Relaxed structures from a DFT study of BH2 adsorbed on Cu(111)

They can include metastable forms and reference structures, such as a clean host or a free molecule. Learned potentials proposed many of the starting structures, and made any amorphous part.

A slab (BCu64H2), relaxed in rev-vdW-DF2 with the first 32 atoms held:
67
Lattice="10.2041 0 0 -5.102 8.837 0 0 0 22.5" pbc="T T F"
Cu 1.276 0.736 6
Cu 3.826 0.736 6
Cu 6.378 0.736 6
Cu 8.929 0.736 6
Cu 0 2.946 6
Cu 2.551 2.946 6
Cu 5.102 2.946 6
Cu 7.653 2.946 6
Cu -1.276 5.155 6
Cu 1.275 5.155 6
Cu 3.826 5.155 6
Cu 6.378 5.155 6
Cu -2.551 7.364 6
Cu 0 7.364 6
Cu 2.551 7.364 6
Cu 5.102 7.364 6
Cu 0 0 8.083
Cu 2.551 0 8.083
Cu 5.102 0 8.083
Cu 7.653 0 8.083
Cu -1.276 2.209 8.083
Cu 1.275 2.209 8.083
Cu 3.826 2.209 8.083
Cu 6.378 2.209 8.083
Cu -2.551 4.418 8.083
Cu 0 4.418 8.083
Cu 2.551 4.418 8.083
Cu 5.102 4.418 8.083
Cu -3.827 6.628 8.083
Cu -1.276 6.628 8.083
Cu 1.276 6.628 8.083
Cu 3.826 6.628 8.083
Cu -0.028 1.492 10.136
Cu 2.519 1.494 10.148
Cu 5.07 1.49 10.146
Cu 3.789 3.701 10.146
Cu 6.344 3.699 10.15
Cu -2.583 5.913 10.149
Cu -0.035 5.908 10.144
Cu -3.858 8.125 10.138
Cu 7.619 1.49 10.155
Cu -1.306 3.7 10.152
Cu 1.236 3.709 10.156
Cu 2.517 5.917 10.155
Cu 5.065 5.909 10.151
Cu -1.297 8.112 10.15
Cu 1.25 8.116 10.16
Cu 3.779 8.115 10.171
Cu 1.239 0.766 12.209
Cu 3.782 0.759 12.207
Cu 6.324 0.778 12.213
Cu 8.904 0.787 12.195
Cu -0.046 2.968 12.206
Cu 2.504 2.971 12.208
Cu 5.057 2.969 12.209
Cu 7.607 2.97 12.217
Cu -1.341 5.167 12.2
Cu 1.222 5.175 12.249
Cu 3.789 5.163 12.209
Cu 6.333 5.177 12.213
Cu -2.593 7.391 12.201
Cu 5.091 7.394 12.192
Cu -0.052 7.385 12.259
Cu 2.552 7.417 12.278
B 1.318 6.688 13.713
H 2.386 7.316 14.008
H 0.754 6.374 14.726

A slab (BCu64H2), relaxed in rev-vdW-DF2 with the first 32 atoms held:
67
Lattice="10.2041 0 0 -5.102 8.837 0 0 0 22.5" pbc="T T F"
Cu 1.276 0.736 6
Cu 3.826 0.736 6
Cu 6.378 0.736 6
Cu 8.929 0.736 6
Cu 0 2.946 6
Cu 2.551 2.946 6
Cu 5.102 2.946 6
Cu 7.653 2.946 6
Cu -1.276 5.155 6
Cu 1.275 5.155 6
Cu 3.826 5.155 6
Cu 6.378 5.155 6
Cu -2.551 7.364 6
Cu 0 7.364 6
Cu 2.551 7.364 6
Cu 5.102 7.364 6
Cu 0 0 8.083
Cu 2.551 0 8.083
Cu 5.102 0 8.083
Cu 7.653 0 8.083
Cu -1.276 2.209 8.083
Cu 1.275 2.209 8.083
Cu 3.826 2.209 8.083
Cu 6.378 2.209 8.083
Cu -2.551 4.418 8.083
Cu 0 4.418 8.083
Cu 2.551 4.418 8.083
Cu 5.102 4.418 8.083
Cu -3.827 6.628 8.083
Cu -1.276 6.628 8.083
Cu 1.276 6.628 8.083
Cu 3.826 6.628 8.083
Cu 2.518 1.5 10.146
Cu -1.302 3.696 10.148
Cu 6.34 3.698 10.148
Cu -2.585 5.911 10.142
Cu -0.039 5.91 10.139
Cu 2.52 5.914 10.148
Cu 5.074 5.91 10.139
Cu -1.312 8.123 10.147
Cu -0.025 1.488 10.152
Cu 5.063 1.488 10.152
Cu 7.619 1.492 10.153
Cu 1.256 3.697 10.168
Cu 3.783 3.7 10.167
Cu -3.861 8.12 10.15
Cu 1.241 8.121 10.15
Cu 3.798 8.121 10.154
Cu 6.331 0.758 12.212
Cu 8.889 0.76 12.209
Cu -0.063 2.966 12.218
Cu 5.082 2.969 12.214
Cu 7.61 2.968 12.211
Cu -1.319 5.177 12.204
Cu 1.224 5.21 12.19
Cu 3.791 5.209 12.193
Cu 6.333 5.177 12.206
Cu -2.595 7.359 12.2
Cu -0.044 7.39 12.204
Cu 2.507 7.399 12.218
Cu 5.058 7.385 12.204
Cu 1.232 0.748 12.255
Cu 3.777 0.753 12.252
Cu 2.509 3.016 12.276
B 2.494 1.592 13.718
H 2.526 2.831 14.01
H 2.485 0.945 14.73
